Relaxed structures from a DFT study of these cases:
- butylphosphonic acid adsorbed on amorphous WO3 with 4.1 OH per nm² (a model of tungsten's native oxide)
- the reaction BuPO3H2 → PC4H11O3(H)* (in which the surface's O-H bond parts, with what it took from the surface in brackets; BuPO3H2 = butylphosphonic acid) on amorphous WO3 with 4.1 OH per nm² (a model of tungsten's native oxide)
- the reaction BuPO3H2 → O2P(OH)Bu* + H* (by O-H scission; BuPO3H2 = butylphosphonic acid) on amorphous WO3 with 4.1 OH per nm² (a model of tungsten's native oxide)
- the reaction OH* + BuPO3H2 → O2P(OH)Bu* + H2O (BuPO3H2 = butylphosphonic acid) on amorphous WO3 with 4.1 OH per nm² (a model of tungsten's native oxide)

They can include metastable forms and reference structures, such as a clean host or a free molecule. Learned potentials proposed many of the starting structures, and made any amorphous part.

A slab (C4H17O78PW24), relaxed in r2SCAN+rVV10 with the first 41 atoms held:
124
Lattice="13 0 0 -6.5 11.2583 0 0 0 35" pbc="T T F"
O 9.265 6.312 6
O 4.03 7.802 6.834
O 5.082 1.396 6.901
O 6.802 7.093 6.996
W 8.525 6.497 7.505
O 9.619 2.319 7.848
W 5.19 7.299 7.954
O -4.59 11.031 8.09
O 8.461 4.839 8.161
O -3.351 7.589 8.39
W 5.209 1.922 8.495
O -0.436 8.037 8.542
O 4.078 3.421 8.591
O 6.772 2.964 8.651
O 0 2.267 8.779
O 4.562 5.848 8.786
O 1.914 5.646 9.039
W 8.707 3.062 9.056
O 5.324 8.605 9.173
O 6.236 0.538 9.312
O -2.498 9.728 9.434
O 3.776 1.086 9.534
O 7.17 6.813 9.628
W -1.751 8.041 9.59
W 3.144 4.679 9.686
W -3.952 10.958 9.659
O -5.116 9.355 10.006
O -2.032 6.262 10.066
O 8.383 1.628 10.191
O 9.856 3.882 10.182
O 2.038 3.284 10.321
W 0.402 2.379 10.408
O 1.269 0.734 10.642
O -0.513 4.042 10.75
W 6.707 8.163 10.662
W 7.045 0.512 11.014
O 11.819 1.503 11.228
O 2.555 7.682 11.188
O 1.342 10.29 11.179
O 3.686 5.254 11.292
O -0.996 8.367 11.286
O 5.682 9.837 11.304
W -1.917 4.954 11.436
O 5.267 7.308 11.645
O 5.38 0.172 11.747
O -3.502 10.381 11.783
O 9.236 5.702 12.021
O 7.752 7.864 12.189
W 5.124 11.234 12.22
O -1.005 6.108 12.445
W 3.571 7.044 12.381
O 7.254 1.669 12.518
O 3.256 1.672 12.598
O 3.466 10.978 12.711
O 0.611 2.694 12.79
O 10.628 3.717 12.753
W 3.888 0.134 12.94
W -0.706 8.186 13.215
W 8.757 6.787 13.348
O 1.031 8.834 13.274
O -2.723 7.689 13.379
O 2.313 6.068 13.515
O 3.59 8.464 13.57
O -1.405 9.711 13.691
O 6.119 11.174 13.672
O 4.617 5.845 14.095
O 7.252 5.886 14.065
O 5.305 0.943 14.234
W 6.804 1.901 14.331
O 8.671 2.877 14.383
O 2.607 3.549 14.399
O 6.105 3.496 14.377
W 2.348 9.784 14.385
O 7.961 0.067 14.466
W 0.749 3.153 14.472
O -3.731 10.918 14.528
W 10.215 3.699 14.637
O 9.703 5.426 14.619
O 11 1.779 14.681
O -0.8 4.085 14.689
O -0.499 7.346 14.782
O 8.19 8.225 14.81
W 3.017 5.276 15.098
O 3.972 10.467 15.332
O 0.51 1.689 15.445
W 6.049 5.504 15.445
W -4.64 9.79 15.614
W 11.771 0.454 15.654
H -0.689 6.806 15.675
O 1.784 9.024 15.821
O 1.27 4.62 15.921
H 2.166 7.55 16.138
O 6.738 10.441 16.139
O 7.084 1.831 16.239
O 4.389 4.672 16.162
O 2.712 6.718 16.182
H 0.581 5.196 16.332
O 6.036 6.989 16.264
H 7.577 1.1 16.624
O 10.28 3.58 16.559
O 7.107 4.545 16.636
H 7.193 3.566 16.651
O -0.722 6.15 16.851
H 10.638 2.783 16.998
O -3.679 9.501 17.01
O 11.39 1.041 17.222
H 10.092 4.931 17.538
H -2.531 8.455 17.76
O -2.897 5.754 18.096
P -1.517 6.491 18.089
O -1.821 8.006 18.278
H 1.339 6.485 18.578
H -0.453 4.965 19.508
C -0.554 6.056 19.522
C 0.825 6.724 19.515
H 0.704 7.811 19.532
H 3.593 6.658 19.704
H -1.127 6.318 20.415
C 3.078 6.921 20.631
H 1.791 5.192 20.67
C 1.697 6.284 20.685
H 3.009 8.01 20.672
H 3.701 6.594 21.465
H 1.2 6.538 21.627

A slab (C4H17O78PW24), relaxed in r2SCAN+rVV10 with the first 41 atoms held:
124
Lattice="13 0 0 -6.5 11.2583 0 0 0 35" pbc="T T F"
O 9.265 6.312 6
O 4.03 7.802 6.834
O 5.082 1.396 6.901
O 6.802 7.093 6.996
W 8.525 6.497 7.505
O 9.619 2.319 7.848
W 5.19 7.299 7.954
O -4.59 11.031 8.09
O 8.461 4.839 8.161
O -3.351 7.589 8.39
W 5.209 1.922 8.495
O -0.436 8.037 8.542
O 4.078 3.421 8.591
O 6.772 2.964 8.651
O 0 2.267 8.779
O 4.562 5.848 8.786
O 1.914 5.646 9.039
W 8.707 3.062 9.056
O 5.324 8.605 9.173
O 6.236 0.538 9.312
O -2.498 9.728 9.434
O 3.776 1.086 9.534
O 7.17 6.813 9.628
W -1.751 8.041 9.59
W 3.144 4.679 9.686
W -3.952 10.958 9.659
O -5.116 9.355 10.006
O -2.032 6.262 10.066
O 8.383 1.628 10.191
O 9.856 3.882 10.182
O 2.038 3.284 10.321
W 0.402 2.379 10.408
O 1.269 0.734 10.642
O -0.513 4.042 10.75
W 6.707 8.163 10.662
W 7.045 0.512 11.014
O 11.819 1.503 11.228
O 2.555 7.682 11.188
O 1.342 10.29 11.179
O 3.686 5.254 11.292
O -0.996 8.367 11.286
O 5.669 9.832 11.292
W -1.932 4.942 11.439
O 5.255 7.306 11.644
O 5.396 0.148 11.765
O -3.483 10.371 11.774
O 9.237 5.735 11.981
O 7.734 7.867 12.196
W 5.113 11.231 12.207
O -0.992 6.106 12.422
W 3.569 7.04 12.382
O 7.26 1.672 12.528
O 3.249 1.666 12.571
O 3.453 10.985 12.709
O 0.598 2.674 12.801
O 10.624 3.735 12.761
W 3.876 0.137 12.945
W -0.694 8.182 13.152
O -2.699 7.7 13.34
O 1.015 8.777 13.281
W 8.784 6.783 13.359
O 2.302 6.08 13.535
O 3.585 8.471 13.566
O 6.117 11.184 13.644
O -1.368 9.672 13.743
O 7.227 5.903 14.036
O 4.6 5.848 14.09
O 5.282 0.943 14.229
W 6.787 1.888 14.34
O 6.111 3.493 14.373
O 2.578 3.567 14.363
W 2.394 9.808 14.402
O 7.925 0.043 14.451
O 8.67 2.852 14.49
W 0.74 3.162 14.473
O 9.68 5.437 14.532
O -3.73 10.927 14.505
O -0.754 4.201 14.649
H -0.577 6.137 14.615
O 11.048 1.828 14.664
W 10.213 3.677 14.673
O -0.488 7.105 14.732
O -4.708 8.178 14.877
W 3.007 5.279 15.114
O 3.945 10.512 15.315
W 6.05 5.52 15.418
O 0.51 1.703 15.469
W -4.647 9.803 15.61
W 11.796 0.48 15.664
O 1.794 9.007 15.801
H -1.535 7.332 15.924
O 1.308 4.575 15.989
O 4.396 4.664 16.144
H 2.176 7.556 16.137
O 6.687 10.409 16.067
O 7.034 1.806 16.248
O 2.715 6.718 16.199
O 6.027 7.001 16.241
O 10.405 3.734 16.502
H 0.638 5.051 16.532
H 7.583 1.123 16.648
H 7.199 3.599 16.638
O 7.137 4.578 16.622
O -2.19 7.375 16.673
H -1.837 4.24 16.958
O -3.778 9.703 17.062
O 11.42 0.958 17.244
O -0.877 5.35 17.484
H 0.033 8.713 17.703
H 9.256 5.544 17.916
P -1.782 6.484 17.893
H 1.937 10.331 18.2
H 0.951 7.37 18.365
O -3.147 6.01 18.523
C 0.237 8.16 18.626
H 2.886 8.989 18.819
C -1.061 7.529 19.139
C 2.148 9.745 19.098
H -1.801 8.296 19.384
C 0.878 9.102 19.639
H 2.608 10.407 19.832
H 0.155 9.876 19.917
H -0.888 6.926 20.034
H 1.103 8.547 20.556

A slab (C4H17O78PW24), relaxed in r2SCAN+rVV10 with the first 41 atoms held:
124
Lattice="13 0 0 -6.5 11.2583 0 0 0 35" pbc="T T F"
O 9.265 6.312 6
O 4.03 7.802 6.834
O 5.082 1.396 6.901
O 6.802 7.093 6.996
W 8.525 6.497 7.505
O 9.619 2.319 7.848
W 5.19 7.299 7.954
O -4.59 11.031 8.09
O 8.461 4.839 8.161
O -3.351 7.589 8.39
W 5.209 1.922 8.495
O -0.436 8.037 8.542
O 4.078 3.421 8.591
O 6.772 2.964 8.651
O 0 2.267 8.779
O 4.562 5.848 8.786
O 1.914 5.646 9.039
W 8.707 3.062 9.056
O 5.324 8.605 9.173
O 6.236 0.538 9.312
O -2.498 9.728 9.434
O 3.776 1.086 9.534
O 7.17 6.813 9.628
W -1.751 8.041 9.59
W 3.144 4.679 9.686
W -3.952 10.958 9.659
O -5.116 9.355 10.006
O -2.032 6.262 10.066
O 8.383 1.628 10.191
O 9.856 3.882 10.182
O 2.038 3.284 10.321
W 0.402 2.379 10.408
O 1.269 0.734 10.642
O -0.513 4.042 10.75
W 6.707 8.163 10.662
W 7.045 0.512 11.014
O 11.819 1.503 11.228
O 2.555 7.682 11.188
O 1.342 10.29 11.179
O 3.686 5.254 11.292
O -0.996 8.367 11.286
O 5.688 9.83 11.321
W -1.94 4.94 11.457
O 5.28 7.29 11.645
O 5.384 0.209 11.74
O -3.474 10.373 11.717
O 9.279 5.791 12.075
O 7.763 7.889 12.189
W 5.13 11.236 12.226
O -0.998 6.106 12.445
W 3.583 7.039 12.365
O 7.262 1.691 12.513
O 3.18 1.615 12.713
O 3.478 10.961 12.724
O 0.657 2.835 12.841
O 10.599 3.741 12.783
W 3.875 0.079 12.948
W -0.676 8.141 13.172
W 8.75 6.87 13.409
O 1.046 8.641 13.358
O 2.396 5.994 13.474
O -2.68 7.711 13.507
O 3.598 8.443 13.581
O -1.281 9.705 13.616
O 6.13 11.223 13.673
O 4.678 5.836 14.119
O 7.275 5.898 14.083
O 5.309 0.927 14.22
W 6.804 1.885 14.311
O 7.948 0.005 14.436
O 8.627 2.858 14.434
O 6.09 3.471 14.408
W 2.42 9.771 14.448
O -3.592 10.648 14.435
W 0.737 3.251 14.523
O 10.954 1.756 14.692
O 2.621 3.498 14.731
W 10.168 3.707 14.719
O 9.688 5.444 14.669
O -0.89 4.069 14.755
O -0.524 7.164 14.844
O 8.153 8.32 14.786
W 3.109 5.301 15.115
H -1.351 6.717 15.077
O 3.981 10.455 15.342
H 0.504 5.794 15.408
O 0.432 1.78 15.475
O 1.123 5.038 15.547
W 6.111 5.486 15.493
W 11.797 0.479 15.661
W -4.583 9.824 15.758
O 1.819 9.013 15.868
O 6.712 10.423 16.126
O 4.458 4.689 16.216
O 2.887 6.75 16.208
H 2.285 7.541 16.209
O 6.982 1.724 16.275
O 6.111 6.963 16.32
H 7.562 1.026 16.603
H 7.295 3.541 16.65
O 10.229 3.518 16.575
O 7.196 4.513 16.644
O 2.548 0.412 16.677
H 5.325 1.618 17.026
H 10.626 2.769 17.059
O -3.78 9.101 17.104
O 11.402 1.034 17.238
O 4.512 1.872 17.518
P 3.387 0.85 17.849
H -2.829 10.029 18.166
H 2.038 2.634 18.515
O -2.437 10.864 18.529
H 0.646 0.491 18.603
C 2.372 1.721 19.021
C 1.175 0.883 19.477
H -0.166 2.536 19.736
H 11.477 0.436 19.938
H 2.997 2.03 19.863
H 1.532 0.017 20.044
C 0.197 1.687 20.326
C 12.02 0.844 20.793
H 0.724 2.11 21.188
H 12.358 0.005 21.406
H 11.32 1.432 21.388

A slab (C4H17O78PW24), relaxed in r2SCAN+rVV10 with the first 41 atoms held:
124
Lattice="13 0 0 -6.5 11.2583 0 0 0 35" pbc="T T F"
O 9.265 6.312 6
O 4.03 7.802 6.834
O 5.082 1.396 6.901
O 6.802 7.093 6.996
W 8.525 6.497 7.505
O 9.619 2.319 7.848
W 5.19 7.299 7.954
O -4.59 11.031 8.09
O 8.461 4.839 8.161
O -3.351 7.589 8.39
W 5.209 1.922 8.495
O -0.436 8.037 8.542
O 4.078 3.421 8.591
O 6.772 2.964 8.651
O 0 2.267 8.779
O 4.562 5.848 8.786
O 1.914 5.646 9.039
W 8.707 3.062 9.056
O 5.324 8.605 9.173
O 6.236 0.538 9.312
O -2.498 9.728 9.434
O 3.776 1.086 9.534
O 7.17 6.813 9.628
W -1.751 8.041 9.59
W 3.144 4.679 9.686
W -3.952 10.958 9.659
O -5.116 9.355 10.006
O -2.032 6.262 10.066
O 8.383 1.628 10.191
O 9.856 3.882 10.182
O 2.038 3.284 10.321
W 0.402 2.379 10.408
O 1.269 0.734 10.642
O -0.513 4.042 10.75
W 6.707 8.163 10.662
W 7.045 0.512 11.014
O 11.819 1.503 11.228
O 2.555 7.682 11.188
O 1.342 10.29 11.179
O 3.686 5.254 11.292
O -0.996 8.367 11.286
O 5.687 9.829 11.33
W -1.942 4.941 11.459
O 5.278 7.285 11.641
O 5.377 0.218 11.738
O -3.478 10.376 11.73
O 9.287 5.785 12.082
O 7.757 7.877 12.187
W 5.118 11.237 12.222
O -0.99 6.108 12.442
W 3.585 7.039 12.362
O 7.277 1.664 12.52
O 3.47 10.96 12.72
O 3.17 1.602 12.762
O 0.652 2.867 12.841
O 10.63 3.742 12.791
W 3.883 0.069 12.964
W -0.678 8.129 13.167
W 8.752 6.872 13.418
O 1.057 8.609 13.362
O 2.401 5.99 13.471
O -2.678 7.722 13.483
O 3.611 8.441 13.582
O -1.251 9.705 13.604
O 6.11 11.238 13.68
O 4.676 5.83 14.132
O 7.281 5.878 14.089
O 5.323 0.916 14.236
W 6.806 1.887 14.321
O 8.623 2.914 14.358
O 6.079 3.471 14.386
O 1.433 11.225 14.433
W 0.729 3.263 14.525
W 2.396 9.738 14.451
O -3.532 10.612 14.472
O 10.914 1.749 14.724
W 10.157 3.722 14.716
O 9.704 5.47 14.677
O 2.615 3.492 14.761
O -0.901 4.062 14.788
O -0.539 7.161 14.848
O 8.166 8.281 14.786
W 3.106 5.303 15.114
H -1.368 6.719 15.088
O 0.416 1.777 15.444
H 0.495 5.828 15.357
O 3.951 10.453 15.367
O 1.115 5.07 15.507
W 6.119 5.452 15.491
W 11.783 0.455 15.637
W -4.597 9.806 15.754
O 1.809 8.98 15.878
O 6.672 10.377 16.083
O 7.122 1.786 16.222
O 4.451 4.633 16.213
O 2.909 6.733 16.233
H 2.314 7.531 16.234
O 6.105 6.922 16.331
O 2.406 0.457 16.627
H 7.555 1.024 16.622
H 7.315 3.504 16.64
O 10.174 3.511 16.574
O 7.193 4.479 16.645
H 10.621 2.798 17.064
H 3.416 2.902 17.121
O -3.833 9.138 17.122
O 11.549 1.024 17.26
H -1.555 11.255 17.507
O 2.706 2.694 17.751
H 0.876 10.492 17.823
P 2.376 1.162 17.947
H 0.175 1.166 18.162
H 5.305 1.487 18.365
C 4.961 0.456 18.501
H 7.753 0.717 18.744
O 1.003 1.151 18.689
C 0.858 10.957 18.815
C 3.542 0.452 19.085
H -3.294 10.684 19.262
H 1.545 10.389 19.443
C -0.554 10.959 19.386
H -0.904 9.929 19.505
H 3.49 0.994 20.032
H 5.953 0.146 20.387

A slab (C4H17O78PW24), relaxed in r2SCAN+rVV10 with the first 41 atoms held:
124
Lattice="13 0 0 -6.5 11.2583 0 0 0 35" pbc="T T F"
O 9.265 6.312 6
O 4.03 7.802 6.834
O 5.082 1.396 6.901
O 6.802 7.093 6.996
W 8.525 6.497 7.505
O 9.619 2.319 7.848
W 5.19 7.299 7.954
O -4.59 11.031 8.09
O 8.461 4.839 8.161
O -3.351 7.589 8.39
W 5.209 1.922 8.495
O -0.436 8.037 8.542
O 4.078 3.421 8.591
O 6.772 2.964 8.651
O 0 2.267 8.779
O 4.562 5.848 8.786
O 1.914 5.646 9.039
W 8.707 3.062 9.056
O 5.324 8.605 9.173
O 6.236 0.538 9.312
O -2.498 9.728 9.434
O 3.776 1.086 9.534
O 7.17 6.813 9.628
W -1.751 8.041 9.59
W 3.144 4.679 9.686
W -3.952 10.958 9.659
O -5.116 9.355 10.006
O -2.032 6.262 10.066
O 8.383 1.628 10.191
O 9.856 3.882 10.182
O 2.038 3.284 10.321
W 0.402 2.379 10.408
O 1.269 0.734 10.642
O -0.513 4.042 10.75
W 6.707 8.163 10.662
W 7.045 0.512 11.014
O 11.819 1.503 11.228
O 2.555 7.682 11.188
O 1.342 10.29 11.179
O 3.686 5.254 11.292
O -0.996 8.367 11.286
O 5.694 9.836 11.309
W -1.927 4.943 11.427
O 5.265 7.315 11.646
O 5.39 0.141 11.756
O -3.495 10.367 11.78
O 9.227 5.693 12.013
O 7.749 7.862 12.191
W 5.14 11.237 12.224
O -1.008 6.103 12.422
W 3.565 7.055 12.392
O 7.237 1.687 12.507
O 3.256 1.661 12.573
O 3.484 10.998 12.706
O 0.602 2.692 12.793
O 10.636 3.706 12.752
W 3.887 0.129 12.937
W -0.711 8.183 13.183
W 8.756 6.784 13.343
O -2.725 7.688 13.345
O 1.002 8.803 13.33
O 2.311 6.052 13.482
O 3.568 8.47 13.587
O -1.409 9.68 13.745
O 6.132 11.189 13.682
O 4.618 5.89 14.112
O 7.256 5.892 14.078
O 5.29 0.943 14.228
W 6.793 1.892 14.331
O 2.608 3.567 14.343
O 7.955 0.087 14.438
O 8.677 2.871 14.419
O 6.114 3.497 14.378
W 2.357 9.8 14.44
W 0.752 3.178 14.467
O -3.743 10.932 14.514
W 10.22 3.689 14.63
O 9.716 5.421 14.584
O 11.052 1.832 14.683
O -0.749 4.203 14.662
H -0.715 6.19 14.728
O -0.529 7.147 14.718
O 8.221 8.228 14.823
W 3.013 5.269 15.083
O 3.986 10.52 15.334
O 0.526 1.718 15.452
W 6.048 5.517 15.459
W -4.63 9.803 15.614
W 11.805 0.481 15.664
O 1.797 9.124 15.885
O 1.34 4.542 15.977
O 2.588 6.692 16.148
O 6.746 10.458 16.146
O 7.056 1.817 16.239
O 4.393 4.677 16.152
O 6.049 6.997 16.284
O 10.385 3.677 16.543
H 0.754 5.151 16.514
H 7.498 1.056 16.631
O 7.096 4.543 16.646
H 1.744 6.905 16.612
H 7.174 3.565 16.662
H 10.73 2.893 17.012
O -3.651 9.567 17.004
O 11.421 1.076 17.225
H -2.389 5.319 17.163
O -2.367 6.293 17.302
O 0.223 6.363 17.39
H -2.098 8.809 17.362
O -1.19 8.458 17.495
P -1.061 6.948 17.883
C -1.146 6.842 19.667
H -1.184 5.779 19.928
H 0.969 7.064 20.001
H -2.095 7.285 19.984
H 0.079 8.573 20.056
C 0.04 7.521 20.354
C -0.034 7.423 21.873
H -0.085 6.368 22.164
H 2.093 7.625 22.24
H -0.965 7.882 22.22
H 1.21 9.149 22.294
C 1.155 8.089 22.552
H 1.09 8.014 23.638

A slab (C4H17O78PW24), relaxed in r2SCAN+rVV10 with the first 41 atoms held:
124
Lattice="13 0 0 -6.5 11.2583 0 0 0 35" pbc="T T F"
O 9.265 6.312 6
O 4.03 7.802 6.834
O 5.082 1.396 6.901
O 6.802 7.093 6.996
W 8.525 6.497 7.505
O 9.619 2.319 7.848
W 5.19 7.299 7.954
O -4.59 11.031 8.09
O 8.461 4.839 8.161
O -3.351 7.589 8.39
W 5.209 1.922 8.495
O -0.436 8.037 8.542
O 4.078 3.421 8.591
O 6.772 2.964 8.651
O 0 2.267 8.779
O 4.562 5.848 8.786
O 1.914 5.646 9.039
W 8.707 3.062 9.056
O 5.324 8.605 9.173
O 6.236 0.538 9.312
O -2.498 9.728 9.434
O 3.776 1.086 9.534
O 7.17 6.813 9.628
W -1.751 8.041 9.59
W 3.144 4.679 9.686
W -3.952 10.958 9.659
O -5.116 9.355 10.006
O -2.032 6.262 10.066
O 8.383 1.628 10.191
O 9.856 3.882 10.182
O 2.038 3.284 10.321
W 0.402 2.379 10.408
O 1.269 0.734 10.642
O -0.513 4.042 10.75
W 6.707 8.163 10.662
W 7.045 0.512 11.014
O 11.819 1.503 11.228
O 2.555 7.682 11.188
O 1.342 10.29 11.179
O 3.686 5.254 11.292
O -0.996 8.367 11.286
O 5.685 9.839 11.314
W -1.925 4.942 11.453
O 5.37 0.189 11.737
O 5.291 7.299 11.668
O -3.503 10.401 11.782
O 9.256 5.76 12.015
O 7.779 7.918 12.186
W 5.124 11.237 12.225
O -0.991 6.109 12.442
W 3.567 7.034 12.385
O 7.244 1.66 12.512
O 3.24 1.703 12.608
O 3.471 10.973 12.725
O 0.62 2.841 12.841
O 10.617 3.749 12.769
W 3.881 0.165 12.938
W -0.707 8.184 13.171
W 8.758 6.833 13.346
O -2.687 7.695 13.436
O 1.008 8.691 13.37
O 2.435 6.02 13.517
O 3.588 8.469 13.579
O -1.372 9.718 13.649
O 6.135 11.217 13.668
O 7.24 5.902 13.972
O 5.291 0.953 14.235
O 4.643 5.833 14.191
W 6.808 1.903 14.327
O 8.628 2.88 14.324
O 7.944 0.01 14.443
O 6.11 3.494 14.373
W 0.725 3.29 14.511
W 2.426 9.785 14.455
O -3.712 10.954 14.524
O 10.949 1.774 14.64
O 2.625 3.503 14.646
O 9.662 5.464 14.636
W 10.146 3.72 14.695
O -0.929 4.058 14.78
O -0.557 7.191 14.832
O 8.215 8.237 14.822
H 0.478 5.92 15.087
H -1.375 6.739 15.085
W 3.094 5.276 15.238
O 1.063 5.144 15.304
O 3.99 10.481 15.342
O 0.442 1.813 15.485
W 6.158 5.531 15.451
W 11.778 0.532 15.647
W -4.654 9.834 15.606
O 1.839 9.023 15.882
H 3.567 2.213 16.014
O 6.722 10.51 16.12
O 7.107 1.815 16.225
O 4.601 4.674 16.223
O 2.891 6.784 16.216
O 6.159 7.015 16.274
H 2.324 7.605 16.269
O 10.132 3.495 16.54
H 7.52 1.041 16.622
H 7.364 3.59 16.623
O 7.268 4.565 16.595
O 3.587 1.959 16.951
H 10.536 2.763 17.047
O -3.75 9.615 17.026
O 11.332 1.102 17.204
O 2.351 4.184 17.193
P 3.136 3.125 17.924
H 1.636 0.605 18.137
H 4.92 4.258 18.092
H 0.373 1.792 18.425
O 4.412 3.674 18.677
C 1.228 1.291 18.884
H 6.71 9.961 19.006
C 2.297 2.311 19.266
H 5.372 11.065 19.315
C 6.284 10.646 19.742
H 3.1 1.823 19.828
H 1.898 3.098 19.912
C 0.777 0.484 20.099
H 1.661 0.039 20.568
H 6.009 10.062 20.621
H 0.341 1.16 20.843

A slab (H6O75W24), relaxed in r2SCAN+rVV10 with the first 41 atoms held:
105
Lattice="13 0 0 -6.5 11.2583 0 0 0 35" pbc="T T F"
O 9.265 6.312 6
O 4.03 7.802 6.834
O 5.082 1.396 6.901
O 6.802 7.093 6.996
W 8.525 6.497 7.505
O 9.619 2.319 7.848
W 5.19 7.299 7.954
O -4.59 11.031 8.09
O 8.461 4.839 8.161
O -3.351 7.589 8.39
W 5.209 1.922 8.495
O -0.436 8.037 8.542
O 4.078 3.421 8.591
O 6.772 2.964 8.651
O 0 2.267 8.779
O 4.562 5.848 8.786
O 1.914 5.646 9.039
W 8.707 3.062 9.056
O 5.324 8.605 9.173
O 6.236 0.538 9.312
O -2.498 9.728 9.434
O 3.776 1.086 9.534
O 7.17 6.813 9.628
W -1.751 8.041 9.59
W 3.144 4.679 9.686
W -3.952 10.958 9.659
O -5.116 9.355 10.006
O -2.032 6.262 10.066
O 8.383 1.628 10.191
O 9.856 3.882 10.182
O 2.038 3.284 10.321
W 0.402 2.379 10.408
O 1.269 0.734 10.642
O -0.513 4.042 10.75
W 6.707 8.163 10.662
W 7.045 0.512 11.014
O 11.819 1.503 11.228
O 2.555 7.682 11.188
O 1.342 10.29 11.179
O 3.686 5.254 11.292
O -0.996 8.367 11.286
O 5.678 9.838 11.299
W -1.929 4.94 11.443
O 5.265 7.308 11.642
O 5.391 0.156 11.758
O -3.489 10.383 11.778
O 9.237 5.716 12.022
O 7.745 7.873 12.194
W 5.126 11.235 12.217
O -0.999 6.107 12.428
W 3.572 7.045 12.379
O 7.254 1.679 12.511
O 3.256 1.677 12.587
O 3.468 10.977 12.716
O 0.586 2.708 12.806
O 10.647 3.728 12.768
W 3.883 0.142 12.947
W -0.703 8.183 13.176
O -2.706 7.698 13.347
O 1.018 8.797 13.305
W 8.766 6.805 13.357
O 2.317 6.071 13.513
O 3.588 8.471 13.566
O -1.38 9.69 13.728
O 6.138 11.18 13.656
O 4.624 5.857 14.088
O 7.258 5.888 14.056
O 5.304 0.949 14.225
W 6.801 1.911 14.324
O 7.946 0.061 14.445
O 8.669 2.893 14.386
O 6.102 3.505 14.36
O 2.578 3.575 14.396
W 2.379 9.807 14.392
W 0.733 3.192 14.475
O -3.726 10.938 14.512
O 11.059 1.821 14.625
O 9.712 5.449 14.611
W 10.204 3.711 14.677
O -0.772 4.213 14.699
H -0.76 6.215 14.708
O -0.504 7.155 14.738
O 8.245 8.207 14.837
W 3.038 5.296 15.099
O 3.97 10.515 15.313
W 6.066 5.511 15.44
O 0.516 1.731 15.459
W 11.79 0.491 15.639
W -4.65 9.813 15.606
O 1.823 9.044 15.829
O 1.314 4.629 15.987
O 4.404 4.67 16.149
H 2.215 7.594 16.134
O 6.708 10.464 16.112
O 7.077 1.833 16.227
O 2.739 6.743 16.165
O 6.04 6.999 16.25
H 0.704 5.242 16.414
O 10.323 3.548 16.524
H 7.518 1.083 16.639
O 7.114 4.551 16.629
H 7.201 3.573 16.664
H 10.68 2.794 17.035
O -3.736 9.624 17.019
O 11.379 1.084 17.194

A slab (H6O75W24), relaxed in r2SCAN+rVV10 with the first 41 atoms held:
105
Lattice="13 0 0 -6.5 11.2583 0 0 0 35" pbc="T T F"
O 9.265 6.312 6
O 4.03 7.802 6.834
O 5.082 1.396 6.901
O 6.802 7.093 6.996
W 8.525 6.497 7.505
O 9.619 2.319 7.848
W 5.19 7.299 7.954
O -4.59 11.031 8.09
O 8.461 4.839 8.161
O -3.351 7.589 8.39
W 5.209 1.922 8.495
O -0.436 8.037 8.542
O 4.078 3.421 8.591
O 6.772 2.964 8.651
O 0 2.267 8.779
O 4.562 5.848 8.786
O 1.914 5.646 9.039
W 8.707 3.062 9.056
O 5.324 8.605 9.173
O 6.236 0.538 9.312
O -2.498 9.728 9.434
O 3.776 1.086 9.534
O 7.17 6.813 9.628
W -1.751 8.041 9.59
W 3.144 4.679 9.686
W -3.952 10.958 9.659
O -5.116 9.355 10.006
O -2.032 6.262 10.066
O 8.383 1.628 10.191
O 9.856 3.882 10.182
O 2.038 3.284 10.321
W 0.402 2.379 10.408
O 1.269 0.734 10.642
O -0.513 4.042 10.75
W 6.707 8.163 10.662
W 7.045 0.512 11.014
O 11.819 1.503 11.228
O 2.555 7.682 11.188
O 1.342 10.29 11.179
O 3.686 5.254 11.292
O -0.996 8.367 11.286
O 5.702 9.82 11.368
W -1.934 4.937 11.46
O 5.26 7.288 11.634
O 5.372 0.194 11.739
O -3.502 10.405 11.772
O 9.234 5.726 11.985
O 7.724 7.854 12.193
W 5.107 11.244 12.227
O -1 6.11 12.44
W 3.579 7.04 12.366
O 7.253 1.658 12.522
O 3.235 1.696 12.645
O 3.451 10.989 12.723
O 10.631 3.76 12.799
W 3.879 0.151 12.945
O 0.612 2.854 12.94
W -0.718 8.17 13.173
O -2.72 7.71 13.349
W 8.769 6.773 13.357
O 1 8.68 13.376
O 2.386 5.988 13.481
O 3.574 8.449 13.579
O 12.558 0.071 13.695
O -1.378 9.707 13.653
O 7.244 5.85 14.04
O 4.658 5.847 14.119
O 5.303 0.919 14.234
W 6.798 1.882 14.332
O 8.62 2.903 14.345
O 6.074 3.466 14.393
O 7.942 0.01 14.462
W 2.412 9.777 14.462
O -3.714 10.904 14.512
W 0.709 3.253 14.62
O 9.695 5.484 14.564
W 10.154 3.689 14.749
O 2.586 3.495 14.801
O -0.621 7.166 14.823
O 8.242 8.169 14.839
O -0.933 4.058 14.882
O 10.868 1.834 14.957
H -1.425 6.65 14.997
W 3.091 5.316 15.125
O 3.975 10.46 15.337
H 0.469 5.827 15.402
O 1.096 5.079 15.543
W 6.106 5.475 15.464
O 0.399 1.778 15.581
W -4.627 9.772 15.605
W 11.777 0.469 15.778
O 1.819 8.998 15.874
O 6.733 10.43 16.076
O 7.097 1.808 16.234
O 4.459 4.686 16.201
O 2.894 6.754 16.225
H 2.307 7.561 16.227
O 6.144 6.955 16.287
H 7.607 1.101 16.643
H 7.166 3.494 16.634
O 9.938 3.826 16.598
O 7.19 4.482 16.635
H 9.172 4.277 16.99
O -3.715 9.578 17.021
O 11.422 0.783 17.401
